Relaxed point defects in K2CuPO4 (C2/m)

Each is one defect in a periodic cell, named by the atoms that it adds and removes. Nearby atoms may have rearranged, and its site needn't be the most stable one. Unless it was free, the lattice is the bulk crystal's, which may come from another functional.

O in place of one P atom (Cu8K16O33P7, charge -2, atomic moments summing to 1 μB), loosely relaxed in r2SCAN:
64
Lattice="0.798 -7.9863 -7.289 -0.798 -7.9863 7.289 -7.9885 0 -7.4073" pbc="T T T"
K -4.924 -7.995 -11.604
O -6.542 -9.763 -10.036
O -6.517 -6.214 -10.022
O -4.091 -7.999 -9.032
O -5.479 -8.002 -8.698
K -7.736 -9.928 -7.702
K -7.73 -6.048 -7.694
K -3.698 -6.048 -7.35
K -7.98 -13.933 -7.294
O -5.494 -11.97 -7.278
K -3.668 -9.923 -7.328
O -5.691 -7.996 -7.271
O -1.293 -7.969 -7.265
O -5.483 -3.977 -7.275
K -7.996 -2.034 -7.296
P -5.787 -11.957 -5.785
P -1.579 -7.972 -5.77
P -5.786 -4.002 -5.784
O -7.274 -11.863 -5.504
O -7.275 -4.087 -5.514
O -3.055 -7.953 -5.409
O -5.171 -13.26 -5.17
O -0.954 -9.266 -5.166
O -0.92 -6.702 -5.157
O -5.158 -2.712 -5.154
O -5.082 -10.719 -5.11
O -5.096 -5.252 -5.115
K -1.049 -11.991 -4.813
K -5.538 -7.987 -4.78
K -1.046 -3.99 -4.806
Cu 0.273 -9.273 -3.778
Cu 0.292 -6.705 -3.759
Cu -4.113 -13.267 -3.68
Cu -3.901 -10.774 -3.718
Cu -3.907 -5.206 -3.727
Cu -4.089 -2.712 -3.672
K -6.842 -11.812 -2.626
K -2.454 -7.987 -2.565
K -6.84 -4.155 -2.634
O -2.751 -10.749 -2.29
O -7.318 -9.243 -2.262
O -7.291 -6.728 -2.263
O -2.765 -5.232 -2.294
O -3.018 -13.279 -2.224
O -2.989 -2.696 -2.22
O -0.737 -12.269 -1.982
O -5.122 -8.008 -2.021
O -0.731 -3.748 -1.956
P -2.2 -12.076 -1.631
P -6.6 -7.993 -1.643
P -2.201 -3.918 -1.623
O -2.446 -11.999 -0.134
O -6.806 -7.993 -0.141
O -2.466 -3.996 -0.129
K -4.363 -9.893 0.001
K -4.381 -6.084 -0.006
O -1.982 -7.978 0.065
P -2.153 -7.982 1.576
O -3.62 -7.977 1.985
O -1.45 -9.263 2.159
O -1.439 -6.712 2.165
Cu -0.405 -9.237 3.659
Cu -0.403 -6.738 3.672
K -3.284 -7.982 4.761

K in place of one O atom (Cu8K17O31P8, charge +1), loosely relaxed in r2SCAN:
64
Lattice="0.798 -7.9863 -7.289 -0.798 -7.9863 7.289 -7.9885 0 -7.4073" pbc="T T T"
K -4.75 -8.029 -12.279
Cu -7.339 -7.182 -10.688
O -4.53 -8.132 -9.518
O -6.594 -9.614 -9.346
P -6.041 -8.145 -9.169
K -4.686 -5.525 -9.089
O -6.207 -7.731 -7.695
K -7.875 -13.924 -7.397
O -5.662 -3.911 -7.397
K -7.973 -2.104 -7.381
K -3.654 -9.941 -7.334
O -5.473 -11.999 -7.241
O -0.987 -7.961 -6.996
K -2.919 -6.058 -6.852
P -5.761 -3.997 -5.873
P -5.798 -11.999 -5.76
O -7.302 -11.971 -5.505
P -1.235 -8.123 -5.495
O -4.95 -5.256 -5.379
O -7.198 -4.092 -5.399
O -5.07 -2.714 -5.285
O -2.735 -8.134 -5.199
O -5.186 -13.273 -5.084
O -5.165 -10.721 -5.09
O -0.587 -9.457 -5.021
K -5.495 -7.977 -5.037
K -1.059 -4.061 -4.805
O -0.562 -6.918 -4.73
Cu -3.657 -13.392 -3.997
Cu -8.275 -6.62 -3.801
Cu -3.98 -5.239 -3.824
Cu -4.022 -2.735 -3.788
Cu -3.956 -10.829 -3.719
Cu 0.342 -9.621 -3.452
K -7.138 -11.528 -2.89
K -6.726 -4.067 -2.561
K -2.539 -7.991 -2.478
O -2.815 -13.325 -2.284
O -2.823 -10.777 -2.284
O -7.564 -9.113 -2.291
O -5.191 -8.221 -2.296
O -7.158 -6.626 -2.344
O -2.954 -5.26 -2.317
O -2.999 -2.712 -2.276
K -2.567 -0.072 -2.349
O -0.628 -12.042 -2.198
O -0.805 -3.949 -2.087
P -6.602 -7.981 -1.787
P -2.073 -12.044 -1.739
P -2.277 -3.979 -1.7
O -6.668 -7.959 -0.269
O -2.195 -12.029 -0.213
O -2.47 -4.005 -0.194
K -4.357 -9.883 -0.148
K -4.491 -6.052 -0.15
K -0.127 -5.839 -0.111
K -0.209 -10.007 0.14
O -2.359 -7.904 0.186
P -2.361 -7.77 1.7
O -1.315 -6.682 2.101
O -1.914 -9.149 2.32
O -3.73 -7.371 2.261
K -1.857 -4.06 2.356
Cu -0.699 -9.054 3.688

Cu in place of one O atom (Cu9K16O31P8, charge +1), loosely relaxed in r2SCAN:
64
Lattice="0.798 -7.9863 -7.289 -0.798 -7.9863 7.289 -7.9885 0 -7.4073" pbc="T T T"
Cu -7.272 -9.267 -11.24
Cu -7.272 -6.714 -11.232
O -5.74 -9.269 -10.193
O -5.742 -6.705 -10.185
K -1.779 -7.988 -9.622
P -5.702 -7.99 -9.254
O -4.396 -7.992 -8.485
Cu -7.575 -7.98 -8.202
K -7.968 -14.03 -7.378
K -7.969 -1.942 -7.381
O -5.725 -11.924 -7.196
O -5.722 -4.039 -7.194
K -3.53 -10.049 -7.098
O -1.111 -7.986 -7.057
K -3.537 -5.924 -7.103
P -5.84 -12.05 -5.682
P -5.838 -3.913 -5.679
P -1.414 -7.986 -5.564
O -2.91 -7.982 -5.281
O -4.967 -13.259 -5.228
O -7.29 -12.248 -5.246
O -7.285 -3.702 -5.242
O -4.953 -2.712 -5.227
O -5.282 -10.731 -5.025
K -5.514 -7.986 -4.957
O -5.29 -5.236 -5.022
O -0.782 -9.262 -4.904
O -0.773 -6.714 -4.905
K -1.189 -11.93 -4.715
K -1.188 -4.047 -4.712
Cu -8.381 -9.242 -3.802
Cu -8.383 -6.731 -3.796
Cu -4.062 -13.264 -3.645
Cu -4.075 -10.751 -3.644
Cu -4.075 -5.223 -3.648
Cu -4.054 -2.708 -3.64
K -6.924 -11.974 -2.523
K -2.439 -7.986 -2.538
K -6.92 -3.999 -2.523
O -7.264 -9.266 -2.362
O -7.258 -6.705 -2.361
O -2.84 -10.768 -2.293
O -2.836 -5.206 -2.3
O -5.091 -7.991 -2.22
O -3.019 -13.312 -2.147
O -3.016 -2.664 -2.14
O -0.766 -12.169 -1.98
O -0.763 -3.805 -1.965
P -6.552 -7.988 -1.794
P -2.241 -12.058 -1.622
P -2.241 -3.921 -1.617
O -6.719 -7.99 -0.282
K -4.51 -10.013 -0.232
K -4.515 -5.964 -0.231
O -2.447 -11.967 -0.113
O -2.457 -4.026 -0.11
O -1.266 -7.975 0.022
K -0.147 -10.585 0.195
K -0.144 -5.384 0.209
O -3.478 -7.992 1.215
P -1.988 -7.986 1.407
O -1.536 -9.267 2.175
K -5.998 -7.986 2.222
O -1.545 -6.708 2.187

Cu in place of one O atom (Cu9K16O31P8, charge -1), loosely relaxed in r2SCAN:
64
Lattice="0.798 -7.9863 -7.289 -0.798 -7.9863 7.289 -7.9885 0 -7.4073" pbc="T T T"
K -4.703 -8.056 -12.283
Cu -7.487 -8.71 -10.927
Cu -6.124 -6.653 -10.078
O -4.139 -9.06 -9.511
O -6.634 -9.298 -9.387
P -5.409 -8.348 -8.953
K -7.901 -5.956 -7.471
O -5.438 -8.307 -7.412
K -7.962 -2.038 -7.403
O -1.42 -8.141 -7.25
O -5.606 -12 -7.247
K -3.48 -10.187 -7.199
K -3.577 -6.101 -7.228
O -5.519 -3.977 -7.23
P -5.911 -12.003 -5.757
P -1.522 -8.046 -5.728
P -5.779 -4.012 -5.725
O -7.408 -11.95 -5.49
O -7.268 -4.072 -5.414
O -1.304 -6.56 -5.313
O -2.876 -8.507 -5.189
O -5.252 -13.29 -5.147
O -5.259 -10.754 -5.061
O -0.409 -8.976 -5.138
O -5.081 -5.284 -5.112
O -5.144 -2.742 -5.075
K -1.033 -11.732 -4.783
K -5.443 -8.021 -4.833
K -1.264 -3.829 -4.802
Cu 0.151 -6.32 -4.012
Cu -3.974 -10.768 -3.764
Cu -8.382 -6.598 -3.764
Cu -3.952 -5.184 -3.662
Cu -4.284 -13.294 -3.582
Cu -4.149 -2.659 -3.479
K -6.886 -11.723 -2.619
K -6.932 -3.882 -2.575
K -2.414 -7.949 -2.527
O -2.756 -10.749 -2.396
O -7.263 -9.149 -2.359
O -7.201 -6.608 -2.355
O -2.774 -5.276 -2.255
O -2.71 -2.744 -2.262
O -3.095 -13.276 -2.176
O -0.781 -12.28 -2.045
O -5.075 -7.946 -2.03
O -0.595 -4.006 -1.902
P -2.242 -12.054 -1.682
P -6.564 -7.894 -1.726
P -2.087 -4.012 -1.617
O -2.439 -11.891 -0.181
O -6.841 -7.915 -0.233
K -4.381 -9.899 -0.072
K -4.403 -5.981 -0.065
O -2.35 -4.054 -0.112
K -0.1 -10.083 0.025
K -0.081 -13.967 0.053
O -1.916 -7.903 0.091
P -2.212 -7.876 1.582
O -3.704 -7.881 1.868
O -1.571 -9.161 2.229
O -1.551 -6.604 2.219
Cu -0.415 -9.102 3.633
K -3.309 -7.998 4.733

Cu in place of one O atom (Cu9K16O31P8, charge -3), loosely relaxed in r2SCAN:
64
Lattice="0.798 -7.9863 -7.289 -0.798 -7.9863 7.289 -7.9885 0 -7.4073" pbc="T T T"
Cu -7.269 -6.021 -11.69
Cu -7.407 -8.106 -10.812
Cu -5.694 -6.557 -10.011
O -6.731 -9.415 -9.468
O -4.225 -9.322 -9.386
P -5.523 -8.486 -9.019
K -7.674 -6.168 -7.615
O -5.647 -8.347 -7.456
O -5.721 -11.889 -7.287
K -7.897 -10.13 -7.297
O -1.284 -8.207 -7.245
K -3.528 -6.052 -7.199
O -5.724 -3.892 -7.162
K -3.595 -10.096 -6.993
P -5.876 -12.148 -5.788
P -1.466 -7.917 -5.739
P -5.911 -4.026 -5.659
O -7.39 -12.353 -5.474
O -1.061 -6.448 -5.477
O -4.98 -13.302 -5.387
O -2.94 -8.086 -5.325
O -7.383 -4.206 -5.298
O -5.118 -5.284 -5.133
K -5.386 -15.937 -4.989
O -5.459 -10.837 -4.995
O -5.323 -2.756 -4.973
O -0.613 -8.939 -4.931
K -5.467 -8.093 -4.878
K -1.287 -3.876 -4.822
K -1.187 -11.8 -4.711
Cu -8.325 -6.588 -3.9
Cu -3.986 -5.193 -3.676
Cu -4.206 -11.046 -3.611
Cu -4.169 -2.673 -3.465
Cu -4.555 -13.325 -2.793
K -7.083 -11.595 -2.604
K -2.374 -8.064 -2.637
K -6.86 -3.85 -2.566
O -2.76 -10.771 -2.458
O -7.175 -6.582 -2.452
O -2.572 -2.784 -2.429
O -2.512 -13.316 -2.254
O -2.813 -5.297 -2.263
O -7.503 -9.073 -2.22
O -5.165 -8.078 -2.135
O -0.576 -11.839 -1.854
P -2.081 -11.955 -1.668
P -6.62 -7.868 -1.746
O -0.633 -4.129 -1.667
P -2.142 -4.029 -1.6
K -0.139 -13.965 -0.19
O -2.48 -11.831 -0.191
K -4.468 -10.007 -0.179
O -6.795 -7.769 -0.244
K -4.381 -6.06 -0.147
O -2.606 -3.956 -0.148
O -1.849 -7.969 -0.015
K -0.051 -2.046 0.19
P -2.148 -7.961 1.472
O -3.634 -8.036 1.759
O -1.456 -9.216 2.129
O -1.521 -6.669 2.103
Cu -0.49 -9.067 3.655
K -3.479 -7.984 4.741

Cu in place of one O atom (Cu9K16O31P8, charge -2, atomic moments summing to 0.8 μB), loosely relaxed in r2SCAN:
64
Lattice="0.798 -7.9863 -7.289 -0.798 -7.9863 7.289 -7.9885 0 -7.4073" pbc="T T T"
Cu -7.295 -6.02 -11.716
Cu -7.445 -8.128 -10.85
Cu -5.781 -6.58 -10.061
O -6.716 -9.363 -9.503
O -4.21 -9.28 -9.384
P -5.5 -8.465 -8.999
K -7.736 -6.154 -7.564
K -7.938 -10.149 -7.353
O -5.647 -8.358 -7.449
K -3.582 -6.057 -7.306
O -5.675 -11.936 -7.23
O -1.264 -8.165 -7.24
O -5.617 -3.93 -7.171
K -3.55 -10.087 -6.995
P -5.881 -12.121 -5.732
P -1.463 -7.888 -5.737
P -5.852 -4.038 -5.67
O -7.391 -12.329 -5.451
O -1.011 -6.433 -5.451
O -2.942 -8.025 -5.346
O -7.334 -4.19 -5.344
O -4.972 -13.261 -5.241
O -5.084 -5.296 -5.12
O -5.478 -10.797 -4.964
O -5.27 -2.765 -4.98
K -5.401 -0.05 -5.001
O -0.643 -8.939 -4.924
K -5.473 -8.03 -4.88
K -1.325 -3.865 -4.827
K -1.14 -11.822 -4.728
Cu -8.308 -6.609 -3.886
Cu -3.974 -5.204 -3.652
Cu -4.196 -10.903 -3.636
Cu -4.154 -2.687 -3.451
Cu -4.556 -13.377 -3.203
K -2.397 -8.027 -2.63
K -6.885 -3.852 -2.563
K -7.028 -11.62 -2.507
O -2.832 -10.742 -2.424
O -7.155 -6.595 -2.445
O -2.595 -2.784 -2.374
O -2.714 -13.289 -2.338
O -7.492 -9.089 -2.2
O -2.804 -5.304 -2.236
O -5.15 -8.107 -2.13
O -0.67 -11.929 -1.924
P -2.177 -11.983 -1.702
P -6.602 -7.883 -1.738
O -0.624 -4.119 -1.675
P -2.133 -4.036 -1.574
K -0.122 -13.968 -0.193
O -2.528 -11.9 -0.216
O -6.769 -7.766 -0.235
K -4.418 -9.952 -0.119
K -4.392 -6.047 -0.097
O -2.572 -3.981 -0.112
O -1.887 -8.001 0.003
K -0.049 -2.04 0.199
P -2.139 -7.969 1.5
O -3.619 -8.011 1.833
O -1.443 -9.23 2.141
O -1.478 -6.679 2.1
Cu -0.468 -9.1 3.667
K -3.425 -8.012 4.748

Cu in place of one P atom (Cu9K16O32P7, charge -4), loosely relaxed in r2SCAN:
64
Lattice="0.798 -7.9863 -7.289 -0.798 -7.9863 7.289 -7.9885 0 -7.4073" pbc="T T T"
K -4.735 -7.916 -12.126
Cu -7.254 -9.437 -11.266
O -5.896 -9.655 -10.089
O -4.03 -6.826 -9.8
K -6.208 -4.533 -9.827
O -7.58 -6.872 -9.406
Cu -5.663 -7.511 -9.04
K -7.504 -9.585 -7.814
K -7.8 -13.852 -7.455
K -7.965 -2.156 -7.443
O -5.599 -11.936 -7.273
K -3.815 -9.682 -7.309
O -1.317 -8.27 -7.309
K -3.745 -6.153 -7.247
O -5.709 -4.069 -7.247
O -5.739 -7.913 -7.083
K -7.715 -6.19 -7.033
P -1.312 -8.113 -5.794
P -5.748 -11.984 -5.75
P -5.886 -3.922 -5.732
O -0.437 -6.859 -5.469
O -7.381 -3.918 -5.381
O -4.98 -13.234 -5.25
O -7.215 -12.036 -5.333
O -2.708 -7.937 -5.214
O -5.137 -2.688 -5.243
O -5.071 -10.718 -5.112
O -0.646 -9.372 -5.147
O -5.275 -5.204 -5.026
K -1.216 -12.016 -4.882
K -1.084 -4.139 -4.939
K -5.299 -7.999 -4.659
Cu 0.172 -6.91 -3.719
Cu -4.063 -5.023 -3.687
Cu -3.993 -10.86 -3.621
Cu -4.064 -13.372 -3.512
Cu -4.97 -2.306 -2.917
O -2.308 -13.14 -2.576
K -7.081 -4.254 -2.635
O -7.061 -9.398 -2.379
K -2.298 -7.93 -2.407
O -7.192 -6.862 -2.389
O -2.78 -5.108 -2.392
O -3.188 -2.616 -2.375
O -2.767 -10.672 -2.251
O -0.845 -3.462 -2.23
O -5.02 -8.001 -1.853
P -2.283 -3.734 -1.793
P -6.528 -8.103 -1.684
P -2.089 -11.949 -1.612
O -0.591 -11.721 -1.508
O -2.418 -3.833 -0.274
O -2.705 -12.188 -0.237
O -6.932 -8.089 -0.222
K -4.431 -10.056 -0.064
K -4.273 -5.966 -0.082
O -1.855 -8.178 0.174
P -2.26 -8.128 1.632
O -3.765 -8.058 1.788
O -1.636 -6.832 2.284
O -1.706 -9.377 2.396
Cu -0.407 -6.951 3.636
Cu -0.414 -9.445 3.73
K -3.341 -7.972 4.689

Cu in place of one P atom (Cu9K16O32P7, charge -3, atomic moments summing to 0.9 μB), loosely relaxed in r2SCAN:
64
Lattice="0.798 -7.9863 -7.289 -0.798 -7.9863 7.289 -7.9885 0 -7.4073" pbc="T T T"
K -4.685 -7.986 -12.197
Cu -7.191 -9.45 -11.317
O -5.838 -9.664 -10.137
O -4.013 -6.989 -9.788
K -6.271 -4.392 -9.841
O -7.499 -7.025 -9.345
Cu -5.655 -7.446 -9.082
K -7.52 -9.581 -7.901
K -7.919 -13.858 -7.457
K -7.945 -2.147 -7.43
K -3.78 -9.725 -7.297
O -1.256 -8.168 -7.295
K -3.606 -6.101 -7.273
O -5.684 -4.081 -7.27
O -5.64 -11.999 -7.224
O -5.68 -7.838 -7.226
K -7.775 -6.089 -7.065
P -1.315 -8.094 -5.773
P -5.835 -11.986 -5.708
P -5.82 -3.938 -5.747
O -0.525 -6.807 -5.354
O -7.307 -3.931 -5.357
O -7.309 -11.972 -5.327
O -5.056 -2.71 -5.269
O -0.61 -9.346 -5.158
O -2.74 -8.017 -5.243
O -5.135 -13.244 -5.114
O -5.13 -10.713 -5.113
O -5.187 -5.227 -5.074
K -1.16 -4.072 -4.885
K -1.169 -11.993 -4.79
K -5.34 -7.971 -4.755
Cu -4.015 -10.861 -3.659
Cu -8.36 -9.417 -3.728
Cu 0.193 -6.951 -3.661
Cu -4.063 -5.059 -3.66
Cu -4.127 -13.414 -3.478
Cu -4.91 -2.317 -2.934
K -7.006 -4.259 -2.597
O -2.464 -13.186 -2.474
O -7.093 -9.397 -2.381
K -2.346 -7.945 -2.426
O -7.228 -6.858 -2.398
O -2.818 -10.681 -2.275
O -2.845 -5.156 -2.302
O -3.159 -2.652 -2.313
O -0.851 -3.586 -2.128
O -5.036 -7.997 -1.931
O -0.601 -11.737 -1.721
P -6.537 -8.093 -1.711
P -2.303 -3.798 -1.707
P -2.105 -11.935 -1.635
O -2.577 -12.082 -0.193
O -6.902 -8.069 -0.239
O -2.456 -3.872 -0.189
K -4.413 -10.02 -0.093
K -4.368 -5.964 -0.023
O -1.807 -8.134 0.156
P -2.232 -8.091 1.606
O -3.737 -8.037 1.755
O -1.63 -6.788 2.272
O -1.671 -9.332 2.381
Cu -0.421 -6.91 3.627
K -3.272 -8.031 4.675

P in place of one O atom (Cu8K16O31P9, charge +1), loosely relaxed in r2SCAN:
64
Lattice="0.798 -7.9863 -7.289 -0.798 -7.9863 7.289 -7.9885 0 -7.4073" pbc="T T T"
Cu -7.244 -6.551 -11.275
P -5.651 -6.386 -9.888
O -4.127 -8.953 -9.729
O -6.638 -9.271 -9.543
P -5.426 -8.394 -9.122
O -5.412 -8.263 -7.612
K -7.913 -5.885 -7.409
O -5.647 -11.92 -7.219
O -1.214 -7.894 -7.15
K -3.647 -5.993 -7.214
O -5.635 -3.854 -7.176
K -3.391 -10.052 -7.127
P -5.861 -12.004 -5.72
P -5.885 -3.928 -5.676
P -1.439 -7.891 -5.645
O -7.328 -12.091 -5.335
O -2.913 -7.849 -5.279
O -7.367 -3.92 -5.339
O -5.072 -13.265 -5.196
O -0.804 -9.206 -5.053
O -5.236 -5.248 -5.108
O -5.233 -10.734 -5.031
K -5.52 -7.995 -4.959
O -0.709 -6.657 -5.009
O -5.171 -2.718 -4.985
K -1.194 -11.999 -4.787
K -1.176 -3.948 -4.782
Cu -8.272 -6.617 -3.845
Cu 0.36 -9.153 -3.656
Cu -4.076 -5.173 -3.697
Cu -4.07 -10.807 -3.647
Cu -4.508 -13.359 -3.43
Cu -4.154 -2.681 -3.425
K -6.978 -3.941 -2.552
K -6.975 -11.474 -2.512
K -2.505 -7.983 -2.547
O -7.097 -6.58 -2.43
O -2.893 -10.779 -2.279
O -2.935 -5.269 -2.288
O -3.06 -13.321 -2.227
O -7.629 -9.037 -2.215
O -5.206 -8.259 -2.219
O -2.72 -2.737 -2.238
O -0.814 -12.187 -2.033
O -0.674 -4.174 -1.992
P -6.622 -7.921 -1.77
P -2.28 -12.085 -1.645
P -2.148 -4.067 -1.643
O -6.734 -7.812 -0.263
O -2.474 -12.015 -0.139
K -4.427 -6.052 -0.106
O -2.38 -4.091 -0.138
K -0.004 -13.92 -0.031
K -0.085 -10.153 -0.03
K -4.361 -9.915 -0.028
O -1.918 -7.905 0.013
K -0.13 -2.046 0.07
P -2.151 -7.919 1.515
O -3.623 -7.899 1.886
O -1.492 -9.231 2.087
O -1.437 -6.671 2.148
K -6.177 -8.077 2.183
Cu -0.505 -9.101 3.601
K -3.176 -7.956 4.771

P in place of one O atom (Cu8K16O31P9, charge -1), loosely relaxed in r2SCAN:
64
Lattice="0.798 -7.9863 -7.289 -0.798 -7.9863 7.289 -7.9885 0 -7.4073" pbc="T T T"
Cu -7.342 -6.614 -11.319
P -5.811 -6.459 -9.844
O -6.775 -9.315 -9.499
O -4.258 -9.049 -9.535
P -5.572 -8.42 -9.029
O -5.616 -8.349 -7.501
K -7.918 -5.907 -7.454
K -7.962 -10.19 -7.339
K -3.669 -6.011 -7.294
O -5.599 -11.915 -7.22
O -1.228 -7.937 -7.25
O -5.639 -3.814 -7.191
K -3.47 -10.063 -7.15
P -5.749 -12.031 -5.703
P -1.455 -7.917 -5.742
P -5.891 -3.932 -5.694
O -2.932 -7.929 -5.38
O -7.379 -4.02 -5.375
O -7.223 -12.218 -5.328
O -4.816 -13.146 -5.185
O -0.783 -9.206 -5.136
O -0.789 -6.651 -5.127
O -5.175 -5.226 -5.147
O -5.265 -10.678 -5.025
O -5.267 -2.689 -4.986
K -5.49 -7.978 -4.893
K -1.253 -12.017 -4.779
K -1.116 -3.979 -4.78
Cu -8.312 -6.608 -3.824
Cu 0.313 -9.128 -3.667
Cu -4.002 -5.154 -3.728
Cu -4.072 -10.801 -3.645
Cu -4.146 -2.644 -3.496
Cu -4.688 -13.539 -3.166
K -6.957 -11.531 -2.57
K -2.459 -7.97 -2.587
K -6.899 -3.883 -2.556
O -2.902 -13.257 -2.365
O -7.157 -6.553 -2.394
O -2.859 -10.725 -2.287
O -2.833 -5.259 -2.317
O -7.471 -9.054 -2.243
O -2.764 -2.714 -2.241
O -5.142 -8.06 -2.105
O -0.73 -12.054 -1.992
O -0.655 -4.023 -1.958
P -2.224 -12.04 -1.684
P -6.6 -7.859 -1.726
P -2.142 -4.011 -1.649
O -2.474 -12.029 -0.174
O -6.791 -7.785 -0.224
K -4.371 -9.945 -0.051
K -4.381 -6.028 -0.109
O -2.397 -4.076 -0.146
K -0.022 -13.881 -0.022
O -1.866 -7.972 0.016
K -0.062 -2.033 0.048
P -2.131 -7.969 1.511
O -3.612 -7.98 1.831
O -1.468 -9.256 2.135
O -1.458 -6.702 2.149
K -6.169 -8.001 2.256
Cu -0.472 -9.093 3.644
K -3.351 -7.96 4.712

One Cu vacancy (Cu17K36O72P18, charge -1), relaxed in r2SCAN:
143
Lattice="13.1797 -3.9932 0.1775 9.5845 7.9863 -7.1707 3.5953 11.9795 7.3482" pbc="T T T"
P 20.533 3.986 -5.395
P 16.129 7.985 -5.443
O 19.032 3.895 -5.068
O 14.651 7.986 -5.085
O 12.438 5.263 -4.892
O 8.052 6.7 -4.939
O 12.465 10.743 -4.92
O 21.155 5.24 -4.803
O 16.817 6.711 -4.826
O 16.816 9.263 -4.835
K 16.465 3.984 -4.587
K 11.933 8.059 -4.569
K 20.931 7.831 -4.468
Cu 13.583 2.744 -3.455
Cu 13.582 5.264 -3.462
Cu 9.186 6.783 -3.519
Cu 13.575 10.74 -3.467
Cu 13.591 13.254 -3.459
Cu 17.976 1.261 -3.405
Cu 17.97 6.746 -3.405
Cu 17.948 9.246 -3.398
K 10.687 4.022 -2.36
K 10.622 11.822 -2.411
K 15.092 -0.003 -2.285
K 19.622 4.07 -2.306
K 15.086 7.987 -2.282
O 5.917 2.705 -2.153
O 5.944 5.262 -2.158
K 19.485 11.976 -2.226
O 10.323 1.269 -2.098
O 10.324 6.7 -2.104
O 10.404 9.235 -2.067
O 14.741 2.717 -2.042
O 14.738 5.269 -2.043
O 19.095 6.743 -1.962
O 14.707 10.707 -2.031
O 14.713 13.263 -2.017
O 8.087 3.953 -1.883
O 19.054 9.292 -1.946
O 23.516 10.666 -1.938
O 12.49 15.949 -1.851
O 12.48 -0.015 -1.835
O 16.906 3.998 -1.792
O 12.523 7.885 -1.804
O 16.87 11.982 -1.772
O 21.233 8.058 -1.668
P 11.002 -0.008 -1.477
P 6.608 3.979 -1.539
P 11.023 7.98 -1.474
P 15.427 3.996 -1.433
P 15.391 11.98 -1.413
P 19.754 8.024 -1.332
P 24.19 11.944 -1.319
O 1.989 -0.003 -0.079
O 10.769 -0.002 0.026
O 6.365 3.979 -0.036
K 4.433 6.093 0.024
O 10.804 7.899 0.049
K 8.829 10.014 0.039
O 10.777 15.933 0.007
K 4.386 1.911 0.062
K 8.791 2.052 0.128
O 15.194 3.994 0.072
K 8.809 5.916 0.088
K 13.132 9.874 0.14
O 15.163 11.973 0.091
O 19.542 15.967 0.143
K 8.821 -2.095 0.166
O 6.777 -0.006 0.223
K 13.174 1.919 0.161
K 17.577 5.906 0.23
K 13.16 6.055 0.169
O 6.802 7.989 0.199
O 19.498 8.011 0.168
K 17.583 13.896 0.236
K 13.16 14.038 0.174
K 13.159 17.893 0.207
K 13.143 -1.963 0.262
O 15.656 0.036 0.302
O 11.19 3.957 0.275
O 15.6 7.986 0.341
K 21.986 9.898 0.3
K 17.551 10.071 0.254
O 11.19 11.977 0.267
K 21.997 14.043 0.302
O 15.615 15.962 0.332
K 17.56 18.059 0.26
O 19.979 11.977 0.392
O 24.347 15.881 0.43
P 2.222 4.041 1.624
P 6.582 7.99 1.704
P 10.957 3.957 1.778
P 15.361 7.984 1.842
P 10.96 11.969 1.77
P 15.37 15.96 1.835
P 19.749 11.973 1.896
O 13.922 0.08 2.138
O 9.478 3.968 2.136
O 5.106 7.992 2.074
O 9.483 11.964 2.132
O 2.922 5.306 2.242
O 13.884 7.979 2.199
O 13.89 15.933 2.176
O 7.267 6.712 2.313
O 7.271 9.265 2.313
O 18.27 11.967 2.252
O 11.633 2.677 2.389
O 11.642 5.234 2.392
O 11.647 10.693 2.381
O 11.64 13.246 2.391
O 16.061 14.686 2.448
O 16.046 6.707 2.455
O 16.04 9.26 2.463
O 20.433 10.694 2.503
O 20.427 13.247 2.513
K 6.869 3.999 2.577
K 11.276 7.962 2.639
K 6.88 11.97 2.583
K 15.672 3.991 2.689
K 15.661 11.976 2.708
K 11.288 16.004 2.654
Cu 8.397 6.737 3.748
Cu 12.783 2.698 3.809
Cu 12.789 5.213 3.811
Cu 8.383 9.238 3.763
Cu 12.776 10.715 3.818
Cu 12.789 13.229 3.813
Cu 8.396 14.724 3.751
Cu 17.167 6.734 3.897
Cu 17.176 9.246 3.895
K 5.513 7.993 4.889
K 9.897 11.975 4.948
K 14.283 7.972 5.012
O 13.922 5.236 5.241
O 9.519 6.71 5.191
O 9.508 9.263 5.2
O 5.121 10.702 5.152
O 18.299 9.264 5.335
O 13.908 10.698 5.256
O 7.281 11.977 5.396
O 11.674 7.992 5.453
P 10.197 7.988 5.812
P 5.806 11.979 5.765
